Relaxed point defects in KNbO2 (P63/mmc)

Each is one defect in a periodic cell, named by the atoms that it adds and removes. Nearby atoms may have rearranged, and its site needn't be the most stable one. Unless it was free, the lattice is the bulk crystal's, which may come from another functional.

K in place of one O atom (K25Nb24O47, charge -2, atomic moments summing to 1 μB), loosely relaxed in r2SCAN:
96
Lattice="9.0294 5.2131 0 0 10.4262 0 0 0 12.8797" pbc="T T T"
K 3.01 5.217 0.04
K 6.024 5.187 0.047
K 1.48 7.795 0.018
K 4.39 7.815 0.036
K 3.003 10.4 0.048
K 6.017 10.428 0.046
K 9.028 10.405 0.024
K 4.641 13.028 0.036
K 7.547 13.009 0.018
K 0.005 2.384 1.153
O 2.992 1.738 1.911
O 4.506 4.331 1.917
O 2.994 6.932 1.92
O 6.031 6.952 1.912
O 1.508 9.519 1.935
O 4.519 9.543 1.919
O 6.032 12.142 1.92
O 9.027 12.134 1.937
O 7.516 14.731 1.933
O 1.481 4.312 1.971
O 7.546 9.526 1.973
Nb 3.002 3.462 3.243
Nb 1.51 6.073 3.249
Nb 4.513 6.075 3.22
Nb 3.005 8.668 3.227
Nb 6.02 8.676 3.245
Nb 4.508 11.288 3.221
Nb 7.513 11.287 3.249
Nb 6.016 13.88 3.226
Nb 9.025 13.882 3.237
Nb 7.509 6.036 3.296
Nb 1.508 11.251 3.294
Nb 9.024 8.761 3.487
O 3.065 1.775 4.547
O 4.53 4.342 4.514
O 3.021 6.946 4.524
O 4.496 9.555 4.513
O 9.028 12.15 4.54
O 6.007 12.159 4.523
O 1.639 4.384 4.615
O 9.027 6.906 4.641
O 5.959 6.986 4.55
O 1.492 9.458 4.553
O 7.39 9.596 4.618
O 7.533 14.67 4.556
K 4.53 2.636 6.423
K 0.001 5.191 6.434
K 6.048 5.224 6.393
K 1.502 7.777 6.437
K 4.499 7.852 6.424
K -0.001 10.371 6.443
K 2.978 10.439 6.392
K 7.526 12.99 6.437
K 1.521 2.609 6.453
K 3.067 5.248 6.451
K 7.506 7.821 6.454
K 5.961 10.458 6.451
O 3.027 3.503 8.343
O 4.53 6.109 8.348
O 2.982 8.701 8.345
O 6.006 8.715 8.347
O 4.502 11.318 8.347
O 6.045 13.913 8.348
O 1.494 0.873 8.364
O 1.501 6.082 8.375
O 7.537 6.085 8.361
O -0.001 8.661 8.372
O 9.028 8.691 8.391
O 7.528 11.294 8.37
Nb 3.022 1.756 9.623
Nb 4.556 4.375 9.611
Nb 6.02 6.965 9.626
Nb 1.499 9.551 9.643
Nb 4.474 9.584 9.614
Nb 6.025 12.171 9.649
Nb 7.538 14.768 9.644
Nb -0.001 1.733 9.657
Nb 1.521 4.353 9.651
Nb 3.012 6.966 9.65
Nb 7.516 9.576 9.651
Nb 9.028 12.151 9.665
O 6.034 3.491 10.93
O 3.132 3.556 10.858
O 4.534 6.099 10.938
O 7.526 6.053 10.927
O 0 8.675 10.944
O 2.994 8.705 10.935
O 5.901 8.773 10.862
O 1.507 11.267 10.923
O 4.496 11.313 10.94
O 1.515 6.079 10.955
O 9.028 8.669 10.984
O 7.513 11.291 10.959
K 1.942 2.607 12.542
K 7.091 7.82 12.545
K 0.001 10.335 12.878

Nb in place of one K atom (K23Nb25O48, charge +2), loosely relaxed in r2SCAN:
96
Lattice="9.0294 5.2131 0 0 10.4262 0 0 0 12.8797" pbc="T T T"
K 4.515 2.606 0
K 1.531 2.653 0.001
K 0 5.214 0
K 3.009 5.213 0
Nb 9.027 5.219 0.002
K 1.534 7.77 0.002
K 4.513 7.82 0
K 3.066 10.425 0.003
K 6.019 10.429 0
K 7.5 12.989 -0.001
O 0.006 1.64 1.802
O 1.426 9.604 1.815
O 7.611 14.814 1.804
O 4.505 4.343 1.942
O 1.508 4.353 1.942
O 0.001 6.933 1.936
O 3.014 6.943 1.946
O 6.003 6.96 1.934
O 4.525 9.557 1.945
O 7.521 9.566 1.942
O 3.027 12.172 1.936
O 6.014 12.158 1.942
Nb 0.002 3.465 3.186
Nb 3.012 3.476 3.219
Nb 1.504 6.079 3.22
Nb 4.513 6.083 3.219
Nb 7.53 6.08 3.164
Nb 0.005 8.688 3.172
Nb 3.008 8.69 3.192
Nb 6.018 8.688 3.219
Nb 1.508 11.292 3.174
Nb 4.517 11.296 3.22
Nb 7.526 11.292 3.219
Nb 6.031 13.906 3.185
O 0 1.722 4.448
O 7.539 4.353 4.448
O 3.002 1.732 4.49
O 1.497 4.329 4.493
O 4.531 4.344 4.492
O 6.035 6.942 4.485
O 0.001 6.962 4.49
O 3.003 6.961 4.494
O 7.533 9.544 4.492
O 1.494 9.564 4.455
O 4.502 9.558 4.494
O 6.029 12.179 4.492
K 0 0.001 6.44
K 1.497 2.594 6.44
K 4.515 2.607 6.439
K 0 5.213 6.44
K 3.009 5.211 6.44
K 6.032 5.213 6.439
K 1.499 7.83 6.441
K 4.515 7.819 6.44
K 7.531 7.81 6.439
K 2.997 10.427 6.441
K 6.02 10.428 6.44
K 7.531 13.045 6.44
O 1.49 0.862 8.432
O 3 3.461 8.387
O 6.026 3.481 8.39
O 1.497 6.096 8.387
O 4.528 6.081 8.386
O 7.535 6.077 8.427
O 2.995 8.697 8.394
O 6.026 8.678 8.386
O 9.028 8.677 8.392
O 4.497 11.296 8.387
O 7.531 11.31 8.387
O 9.028 13.918 8.429
Nb 2.999 1.735 9.694
Nb 1.505 4.348 9.66
Nb 4.51 4.344 9.661
Nb 7.521 4.347 9.704
Nb 6.021 6.95 9.689
Nb 9.024 6.95 9.71
Nb 3.012 6.95 9.66
Nb 1.499 9.559 9.714
Nb 4.516 9.557 9.66
Nb 7.523 9.561 9.66
Nb 6.016 12.163 9.66
Nb 9.027 12.174 9.692
O 0 3.495 10.944
O 3.015 3.483 10.939
O 6.003 3.466 10.943
O 1.508 6.075 10.937
O 4.504 6.083 10.936
O 3.026 8.679 10.945
O 6.013 8.697 10.936
O 4.522 11.297 10.938
O 7.521 11.287 10.938
O 1.419 0.824 11.075
O 7.608 6.031 11.073
O 9.024 13.993 11.069
K 5.959 5.214 12.878
K 7.492 7.875 12.878

Nb in place of one K atom (K23Nb25O48, charge -2, atomic moments summing to 1.6 μB), loosely relaxed in r2SCAN:
96
Lattice="9.0294 5.2131 0 0 10.4262 0 0 0 12.8797" pbc="T T T"
K 1.488 7.881 0.048
K 2.962 10.418 0.044
K 1.468 2.601 0.09
K 6.063 5.203 0.05
K 7.557 7.804 0.076
K 7.527 13.09 0.071
O 4.509 4.339 1.939
O 1.5 4.361 1.945
O 3.015 6.954 1.941
O 6.016 6.954 1.948
O 4.518 9.553 1.94
O 7.528 9.571 1.941
O 6.008 12.163 1.944
O -0.001 1.743 1.993
O 3.012 1.741 1.952
O 7.517 4.345 1.999
O -0.001 6.951 1.953
O 1.511 9.557 2
Nb 1.494 0.866 3.24
Nb 3.004 3.478 3.232
Nb 6.015 3.478 3.242
Nb 1.502 6.091 3.233
Nb 4.513 6.083 3.229
Nb 7.53 6.079 3.237
Nb 3.006 8.692 3.242
Nb 6.019 8.691 3.23
Nb 9.026 8.693 3.243
Nb 4.507 11.294 3.232
Nb 7.521 11.301 3.233
Nb 9.026 13.915 3.239
O 0 1.737 4.542
O 3 1.734 4.521
O 1.509 4.347 4.524
O 4.512 4.349 4.522
O 7.525 4.346 4.542
O 3.009 6.95 4.523
O 6.029 6.946 4.516
O -0.001 6.965 4.522
O 1.503 9.559 4.544
O 4.516 9.561 4.523
O 7.519 9.559 4.523
O 6.019 12.161 4.523
K 0.001 5.237 6.402
K 3.014 5.212 6.434
K 4.547 7.8 6.402
K 6.018 10.421 6.435
K 4.494 13.018 6.407
K 1.502 2.595 6.46
K 6.031 5.21 6.459
K 1.509 7.831 6.468
K 7.531 7.808 6.458
K -0.001 10.423 6.495
K 2.999 10.418 6.466
K 7.525 13.04 6.46
O 5.929 3.434 8.288
O 3.017 3.476 8.322
O 0.001 3.571 8.282
O 1.515 6.068 8.315
O 4.517 6.073 8.323
O 3.134 8.625 8.286
O 6.025 8.684 8.326
O 4.52 11.287 8.319
O 7.522 11.279 8.316
O 7.534 6.065 8.415
O 1.494 11.277 8.421
O 9.025 13.902 8.411
Nb 1.512 4.345 9.618
Nb 4.514 4.342 9.623
Nb 0.008 6.881 9.608
Nb 3.021 6.94 9.616
Nb 5.987 6.961 9.622
Nb 4.524 9.554 9.622
Nb 7.528 9.556 9.618
Nb 6.015 12.148 9.617
Nb 3.058 12.178 9.618
Nb 0.013 1.808 9.686
Nb 1.506 9.514 9.737
Nb 7.496 14.7 9.722
O 0.003 3.514 10.934
O 3.033 3.5 10.918
O 1.519 6.059 10.915
O 4.502 6.081 10.923
O 3.04 8.66 10.92
O 6.012 8.701 10.924
O 4.535 11.289 10.92
O 7.516 11.264 10.913
O 5.987 13.865 10.933
O 1.698 1.113 11.003
O 7.341 6.258 10.986
O 8.974 13.603 10.975
Nb 0.016 10.427 11.603
K 4.49 2.594 12.849
K -0.001 5.253 12.848
K 3.009 5.224 12.858
K 4.528 7.814 12.85
K 6.017 10.433 12.856

Nb in place of one K atom (K23Nb25O48, charge -4, atomic moments summing to 1.6 μB), loosely relaxed in r2SCAN:
96
Lattice="9.0294 5.2131 0 0 10.4262 0 0 0 12.8797" pbc="T T T"
K 1.461 2.581 0.047
K 6.065 5.187 0.042
K 7.57 7.795 0.045
K 1.5 7.874 0.044
K 2.963 10.403 0.046
K 7.525 13.086 0.046
O 4.507 4.336 1.939
O 1.497 4.357 1.939
O 6.022 6.949 1.949
O 3.02 6.953 1.939
O 4.519 9.547 1.939
O 7.528 9.568 1.94
O 6.005 12.164 1.939
O 0.001 1.744 2.006
O 3.009 1.74 1.952
O 7.519 4.342 2.006
O 1.508 9.556 2.008
O 9.027 12.165 1.951
Nb 1.492 0.866 3.245
Nb 3.001 3.479 3.232
Nb 6.017 3.478 3.243
Nb 1.498 6.09 3.232
Nb 4.514 6.082 3.232
Nb 7.531 6.078 3.243
Nb 3.004 8.693 3.245
Nb 6.019 8.687 3.232
Nb 9.024 8.688 3.244
Nb 4.505 11.295 3.232
Nb 7.517 11.3 3.232
Nb 9.025 13.914 3.245
O 2.993 1.732 4.524
O 1.508 4.345 4.528
O 4.516 4.348 4.528
O 3.006 6.948 4.527
O 6.034 6.942 4.524
O 4.516 9.563 4.528
O 7.522 9.555 4.528
O 6.021 12.162 4.527
O 9.026 12.183 4.524
O 0.001 1.735 4.555
O 7.527 4.346 4.554
O 1.504 9.559 4.556
K 4.478 2.586 6.399
K 3.012 5.213 6.436
K 0 5.256 6.398
K 4.553 7.798 6.398
K 6.02 10.425 6.436
K -0.001 0 6.519
K 1.491 2.596 6.489
K 6.04 5.209 6.489
K 1.504 7.84 6.489
K 7.539 7.805 6.49
K 2.992 10.418 6.49
K 7.526 13.051 6.489
O 5.895 3.407 8.256
O 3.015 3.485 8.302
O 0 3.621 8.256
O 1.515 6.076 8.299
O 4.509 6.08 8.302
O 3.145 8.611 8.264
O 6.019 8.695 8.302
O 4.523 11.291 8.299
O 7.519 11.286 8.302
O 1.482 0.858 8.422
O 7.553 6.064 8.431
O -0.001 8.711 8.42
Nb 4.512 4.346 9.607
Nb 1.514 4.352 9.606
Nb 0.005 6.894 9.605
Nb 3.015 6.943 9.609
Nb 5.98 6.974 9.612
Nb 4.525 9.558 9.608
Nb 7.524 9.559 9.605
Nb 3.06 12.189 9.606
Nb 6.017 12.153 9.605
Nb 0.013 1.763 9.764
Nb 1.516 9.55 9.757
Nb 7.51 14.742 9.763
O 0.007 3.533 10.926
O 3.028 3.503 10.912
O 1.522 6.058 10.915
O 4.488 6.081 10.918
O 3.053 8.663 10.923
O 6.008 8.714 10.918
O 4.545 11.292 10.915
O 7.512 11.266 10.911
O 5.973 13.865 10.927
O 1.776 1.032 10.99
O 7.267 6.234 10.99
O 9.021 13.591 10.984
Nb 9.028 5.216 11.679
K 4.479 2.588 12.828
K 3.008 5.216 12.843
K 4.546 7.802 12.828
K 6.018 10.427 12.842
K 9.027 10.466 12.828

Nb in place of one K atom (K23Nb25O48, charge +1, atomic moments summing to 0.9 μB), loosely relaxed in r2SCAN:
96
Lattice="9.0294 5.2131 0 0 10.4262 0 0 0 12.8797" pbc="T T T"
K 4.515 2.607 0
K 1.536 2.662 0.001
K 0 5.214 0
K 3.008 5.213 0
K 5.952 5.213 0
Nb 9.028 5.215 0
K 1.535 7.766 -0.001
K 4.514 7.82 0
K 7.493 7.876 0.001
K 3.075 10.427 0
K 6.021 10.428 0
K 7.494 12.979 0
O 7.619 4.402 1.792
O 9.028 6.839 1.795
O 1.41 9.615 1.791
O 3.023 1.746 1.927
O 4.503 4.343 1.934
O 1.504 4.353 1.934
O 3.014 6.945 1.935
O 6.004 6.96 1.928
O 4.523 9.556 1.934
O 7.521 9.566 1.934
O 9.028 12.149 1.927
O 6.012 12.16 1.934
Nb 1.502 0.869 3.178
Nb 3.007 3.478 3.218
Nb 6.019 3.48 3.19
Nb 1.501 6.081 3.218
Nb 4.509 6.084 3.218
Nb 7.522 6.084 3.178
Nb 3.004 8.693 3.19
Nb 6.015 8.691 3.218
Nb 9.025 8.685 3.191
Nb 4.513 11.297 3.218
Nb 7.521 11.294 3.218
Nb 9.028 13.906 3.174
O 0 1.725 4.462
O 3.001 1.734 4.495
O 1.497 4.332 4.501
O 4.527 4.346 4.501
O 7.535 4.351 4.461
O 6.026 6.947 4.494
O 3 6.963 4.5
O 7.529 9.546 4.501
O 1.493 9.564 4.461
O 4.5 9.559 4.501
O 6.027 12.177 4.5
O 9.028 12.176 4.494
K 0 0 6.44
K 1.499 2.596 6.44
K 4.515 2.607 6.44
K 0 5.213 6.44
K 3.009 5.213 6.44
K 6.032 5.213 6.439
K 1.498 7.83 6.44
K 4.515 7.82 6.44
K 7.53 7.809 6.44
K 2.997 10.427 6.44
K 6.019 10.427 6.44
K 7.53 13.044 6.439
O 1.494 0.863 8.418
O 0.001 3.464 8.386
O 3.002 3.463 8.379
O 6.028 3.48 8.384
O 1.5 6.094 8.379
O 4.53 6.08 8.379
O 7.536 6.076 8.419
O 0 8.701 8.417
O 3.002 8.693 8.385
O 6.029 8.676 8.38
O 4.502 11.294 8.379
O 7.531 11.307 8.378
Nb 0.002 1.734 9.706
Nb 1.508 4.345 9.661
Nb 4.516 4.343 9.662
Nb 3.014 6.948 9.661
Nb 6.025 6.947 9.691
Nb 0.003 6.954 9.688
Nb 1.507 9.556 9.701
Nb 4.519 9.556 9.661
Nb 7.528 9.558 9.661
Nb 3.009 12.16 9.69
Nb 6.022 12.162 9.661
Nb 7.528 14.77 9.702
O 3.017 3.48 10.946
O 1.508 6.073 10.945
O 4.506 6.084 10.946
O 6.015 8.695 10.945
O 4.525 11.297 10.946
O 7.524 11.287 10.945
O 0.001 3.491 10.953
O 6.006 3.467 10.953
O 3.024 8.68 10.952
O 7.622 6.023 11.092
O 0.001 8.797 11.081
O 1.41 11.238 11.088

Nb in place of one K atom (K23Nb25O48, charge -1, atomic moments summing to 0.8 μB), loosely relaxed in r2SCAN:
96
Lattice="9.0294 5.2131 0 0 10.4262 0 0 0 12.8797" pbc="T T T"
K 6.133 5.183 0.015
K 7.582 7.707 0.018
K 1.436 7.927 0.021
K 7.554 13.146 0.018
K 1.422 2.845 0.24
K 3.176 10.237 0.236
O 4.509 4.344 1.921
O 6.026 6.949 1.944
O 0.001 6.96 1.943
O 3.009 6.977 1.94
O 7.545 9.546 1.94
O 6.014 12.16 1.921
O 0.002 1.741 1.988
O 3.01 1.739 1.961
O 7.529 4.349 1.974
O 1.505 4.438 2
O 4.595 9.513 2
O 1.507 9.561 1.987
Nb 1.5 0.87 3.237
Nb 3.009 3.487 3.237
Nb 6.014 3.476 3.216
Nb 4.516 6.081 3.224
Nb 7.534 6.077 3.229
Nb 4.52 11.294 3.238
Nb 7.522 11.302 3.223
Nb 9.026 13.918 3.229
Nb 0.004 3.488 3.255
Nb 1.504 6.115 3.251
Nb 3.02 8.692 3.255
Nb 6.046 8.677 3.253
O 0.002 1.741 4.534
O 3.01 1.74 4.522
O 4.509 4.337 4.512
O 7.513 4.34 4.517
O 1.511 4.364 4.539
O 6.033 6.933 4.521
O 3.019 6.95 4.532
O 1.507 9.56 4.533
O 4.533 9.555 4.54
O 7.528 9.569 4.533
O 6.01 12.165 4.511
O 9.02 12.187 4.521
K 1.498 2.605 6.443
K 4.476 2.584 6.444
K 2.997 5.196 6.446
K 5.982 5.18 6.402
K 9.01 5.201 6.411
K 1.504 7.813 6.434
K 4.533 7.791 6.415
K 7.517 7.823 6.434
K 3.004 10.422 6.443
K 5.998 10.424 6.447
K 9.015 10.457 6.416
K 7.478 13.017 6.402
O 1.466 0.848 8.335
O 7.431 6.013 8.286
O 1.482 6.053 8.345
O 4.487 6.05 8.341
O 3.088 8.635 8.308
O 5.983 8.68 8.345
O 9.025 8.784 8.308
O 7.485 11.285 8.34
O 5.952 13.86 8.333
O 8.925 13.851 8.286
O 2.967 3.443 8.376
O 4.464 11.271 8.377
Nb 8.894 6.996 9.507
Nb 1.479 9.417 9.508
Nb 4.474 4.321 9.639
Nb 2.997 6.906 9.628
Nb 5.972 6.935 9.618
Nb 7.481 9.562 9.625
Nb 5.983 12.134 9.639
Nb 8.994 12.123 9.617
Nb 7.444 14.719 9.587
Nb 1.476 4.332 9.651
Nb 4.492 9.532 9.651
Nb 2.976 12.142 9.738
O 2.997 3.55 10.932
O 7.473 6.042 10.891
O 1.47 6.085 10.933
O 4.51 6.056 10.925
O 2.973 8.627 10.89
O 6.004 8.656 10.93
O 8.958 8.688 10.89
O 4.571 11.244 10.932
O 7.501 11.3 10.925
O 5.988 13.881 10.917
O 8.968 13.875 10.891
Nb 0.506 10.717 11.514
O 2.134 1.235 11.629
K 4.426 2.556 12.828
K 3.02 5.263 12.873
K 4.548 7.768 12.855
K 6.068 10.411 12.874
K 9.001 10.482 12.854

Nb in place of one K atom (K23Nb25O48, charge -3, atomic moments summing to 2.5 μB), loosely relaxed in r2SCAN:
96
Lattice="9.0294 5.2131 0 0 10.4262 0 0 0 12.8797" pbc="T T T"
K 6.068 5.19 0.043
K 7.569 7.788 0.044
K 1.499 7.871 0.043
K 2.969 10.403 0.048
K 1.463 2.588 0.053
K 7.522 13.081 0.052
O 4.507 4.335 1.94
O 1.5 4.358 1.943
O 3.02 6.952 1.941
O 4.521 9.547 1.942
O 7.529 9.568 1.94
O 6.006 12.161 1.942
O 0 1.745 2.004
O 3.01 1.739 1.954
O 7.518 4.342 2.004
O -0.001 6.951 1.952
O 6.019 6.951 1.951
O 1.51 9.555 2.005
Nb 1.493 0.866 3.242
Nb 3.003 3.476 3.231
Nb 6.016 3.477 3.242
Nb 1.503 6.089 3.231
Nb 4.515 6.08 3.23
Nb 7.532 6.078 3.24
Nb 3.007 8.691 3.244
Nb 6.022 8.689 3.231
Nb 9.026 8.69 3.243
Nb 4.508 11.292 3.232
Nb 7.521 11.3 3.231
Nb 9.026 13.914 3.241
O 0 1.736 4.548
O 2.998 1.732 4.522
O 1.508 4.345 4.523
O 4.513 4.348 4.523
O 7.526 4.346 4.547
O 3.007 6.949 4.523
O 6.032 6.944 4.518
O 0 6.965 4.52
O 1.503 9.559 4.548
O 4.516 9.561 4.524
O 7.52 9.557 4.523
O 6.022 12.161 4.523
K 4.491 2.593 6.406
K 0 5.245 6.403
K 3.01 5.213 6.437
K 4.547 7.801 6.4
K 6.02 10.426 6.437
K -0.001 0.001 6.519
K 1.497 2.592 6.482
K 6.037 5.212 6.477
K 1.5 7.837 6.483
K 7.536 7.806 6.48
K 2.991 10.423 6.485
K 7.533 13.048 6.478
O 3.015 3.48 8.307
O 0.004 3.595 8.266
O 1.511 6.078 8.304
O 4.511 6.08 8.306
O 3.129 8.621 8.268
O 6.02 8.693 8.306
O 4.52 11.295 8.304
O 7.522 11.29 8.306
O 5.926 13.846 8.269
O 1.474 0.856 8.441
O 7.546 6.066 8.433
O 9.025 13.931 8.436
Nb 4.507 4.344 9.61
Nb 1.513 4.353 9.609
Nb 0.004 6.898 9.609
Nb 3.016 6.944 9.609
Nb 5.979 6.975 9.612
Nb 4.525 9.558 9.608
Nb 7.523 9.564 9.607
Nb 3.056 12.189 9.611
Nb 6.015 12.152 9.609
Nb 9.026 7.001 9.765
Nb 1.533 9.539 9.767
Nb 7.476 14.737 9.76
O -0.001 3.539 10.93
O 3.026 3.503 10.912
O 1.52 6.061 10.914
O 4.492 6.082 10.915
O 3.059 8.659 10.925
O 6.01 8.709 10.914
O 4.544 11.292 10.914
O 7.511 11.269 10.911
O 5.964 13.866 10.933
O 1.775 1.042 11.002
O 7.274 6.224 10.978
O 9.004 13.594 10.989
Nb 0.015 10.425 11.627
K 4.477 2.586 12.834
K 3.011 5.217 12.842
K 4.547 7.802 12.833
K 6.019 10.424 12.841
K 9.028 10.467 12.833

Nb in place of one O atom (K24Nb25O47, charge +1), loosely relaxed in r2SCAN:
96
Lattice="9.0294 5.2131 0 0 10.4262 0 0 0 12.8797" pbc="T T T"
K 4.516 2.623 0.008
K 3.032 5.242 0
K 6.037 5.245 0.013
K 1.515 7.798 0.005
K 4.504 7.839 0.008
K 9.027 10.416 0.02
K 2.993 10.454 0.013
K 7.51 13.005 0.001
Nb 0.043 1.064 1.62
O 1.526 4.356 1.94
O 4.533 4.376 1.938
O 7.64 4.479 1.927
O 2.996 6.988 1.931
O 4.495 9.59 1.946
O 7.499 9.574 1.942
O 6.026 12.203 1.926
O 9.028 12.193 1.932
O 2.998 1.756 1.998
O 6.006 6.977 1.997
O 1.434 9.663 1.953
Nb 3.027 3.526 3.232
Nb 6.022 3.503 3.226
Nb 1.502 6.09 3.216
Nb 4.481 6.117 3.234
Nb 3.004 8.711 3.237
Nb 5.997 8.738 3.235
Nb 9.021 8.675 3.239
Nb 4.543 11.332 3.237
Nb 7.52 11.306 3.214
Nb 9.028 13.885 3.248
Nb 7.418 6.125 3.433
Nb 1.617 11.321 3.462
O 1.542 4.366 4.504
O 4.527 4.376 4.508
O 2.99 6.971 4.501
O 4.505 9.592 4.515
O 7.488 9.585 4.505
O 6.041 12.194 4.499
O 9.026 12.162 4.494
O 3.117 1.852 4.578
O 5.917 7.056 4.571
O 1.476 9.495 4.572
O 7.549 14.719 4.558
O 9.025 6.973 4.673
K 3.027 5.217 6.437
K 6.003 10.435 6.438
K 9.028 10.41 6.413
K 1.53 2.646 6.49
K 4.557 2.633 6.471
K 6.019 5.227 6.455
K 1.501 7.784 6.456
K 4.473 7.843 6.469
K 7.494 7.86 6.486
K 3.011 10.439 6.464
K 7.527 13.005 6.451
K 9.025 15.624 6.502
O 9.028 13.863 8.337
O 3.031 3.481 8.375
O 1.518 6.046 8.353
O 4.513 6.08 8.37
O 7.513 6.082 8.361
O 3.009 8.681 8.365
O 5.995 8.693 8.373
O 9.027 8.686 8.369
O 1.513 11.295 8.362
O 4.514 11.294 8.371
O 7.509 11.261 8.352
O 6.018 13.896 8.365
Nb 0 1.734 9.637
Nb 0.001 6.889 9.608
Nb 6.011 6.95 9.649
Nb 1.511 9.532 9.619
Nb 7.517 9.544 9.65
Nb 3.02 12.163 9.65
Nb 7.519 14.745 9.619
Nb 1.513 4.332 9.65
Nb 4.528 4.345 9.661
Nb 3.012 6.939 9.656
Nb 4.504 9.557 9.659
Nb 6.019 12.154 9.657
O 0 8.539 10.837
O 3.034 3.484 10.936
O 1.5 6.063 10.939
O 7.5 6.087 10.915
O 2.989 8.686 10.948
O 5.993 8.694 10.938
O 9.025 8.681 10.936
O 1.525 11.297 10.917
O 7.526 11.276 10.937
O 6.037 13.901 10.95
O 4.521 6.086 10.952
O 4.507 11.298 10.951
K 9.019 15.363 12.396
K 1.582 2.708 12.761
K 7.436 7.912 12.785
K 5.995 10.453 12.878

Nb in place of one O atom (K24Nb25O47, charge -1), loosely relaxed in r2SCAN:
96
Lattice="9.0294 5.2131 0 0 10.4262 0 0 0 12.8797" pbc="T T T"
K 1.582 2.643 0.017
K 4.54 2.625 0.026
K 0.009 5.14 0.044
K 3.023 5.22 0.007
K 6.027 5.203 0.016
K 1.514 7.778 0.028
K 6.001 10.41 0.02
K 4.564 7.806 0.057
K 2.976 10.466 0.051
O 7.527 14.504 1.736
Nb 8.582 6.109 1.76
O 1.538 4.393 1.941
O 4.537 4.395 1.929
O 0.006 6.927 1.918
O 3.023 6.998 1.906
O 4.497 9.587 1.924
O 1.317 9.712 1.873
O 6.01 12.153 1.92
O 3.055 1.79 1.975
O 7.504 9.572 1.958
O 6.202 6.947 2.064
Nb 3.038 3.538 3.231
Nb 6.033 3.498 3.207
Nb 1.513 6.113 3.213
Nb 4.513 6.126 3.242
Nb 2.975 8.743 3.203
Nb 4.531 11.335 3.231
Nb 7.52 11.305 3.225
Nb 8.978 13.884 3.186
Nb 1.561 0.969 3.333
Nb 0.008 3.504 3.254
Nb 6.006 8.754 3.271
Nb 7.479 6.216 3.758
O 1.565 4.404 4.52
O 4.534 4.38 4.523
O 0.001 6.955 4.499
O 2.985 7.004 4.492
O 1.45 9.542 4.503
O 4.465 9.61 4.512
O 6.032 12.185 4.513
O 3.107 1.852 4.555
O 7.485 9.624 4.56
O 7.563 14.663 4.588
O 5.784 7.122 4.652
O 0.123 1.836 4.751
K 0.02 5.195 6.395
K 6.016 5.221 6.447
K 3.051 5.25 6.41
K 1.493 7.81 6.401
K 5.974 10.427 6.422
K 2.974 10.463 6.397
K 7.527 12.97 6.435
K 4.563 13.058 6.437
K 1.598 2.682 6.492
K 4.424 7.881 6.495
K 7.495 7.878 6.489
K 0.021 10.404 6.487
O 1.533 6.043 8.345
O 0.008 8.638 8.329
O 7.516 11.234 8.339
O 0.016 3.456 8.365
O 3.055 3.481 8.382
O 4.521 6.075 8.375
O 7.524 6.07 8.358
O 2.999 8.685 8.374
O 5.997 8.677 8.376
O 1.526 11.288 8.363
O 4.508 11.28 8.365
O 6.025 13.882 8.358
Nb 0.015 1.719 9.638
Nb 0.009 6.875 9.596
Nb 1.517 9.523 9.626
Nb 7.529 9.52 9.64
Nb 6.027 12.133 9.643
Nb 7.53 14.73 9.615
Nb 1.527 4.319 9.652
Nb 4.539 4.333 9.663
Nb 3.018 6.932 9.662
Nb 6.022 6.934 9.651
Nb 4.509 9.545 9.665
Nb 3.031 12.154 9.654
O 0.004 8.525 10.828
O 0.017 3.45 10.926
O 3.04 3.469 10.941
O 1.498 6.053 10.935
O 7.516 6.061 10.908
O 6.005 8.678 10.936
O 7.536 11.228 10.906
O 1.537 11.291 10.908
O 6.049 13.879 10.934
O 4.527 6.077 10.954
O 2.999 8.676 10.964
O 4.519 11.285 10.954
K 0.041 10.136 12.442
K 7.495 7.871 12.787
K 7.523 12.867 12.811
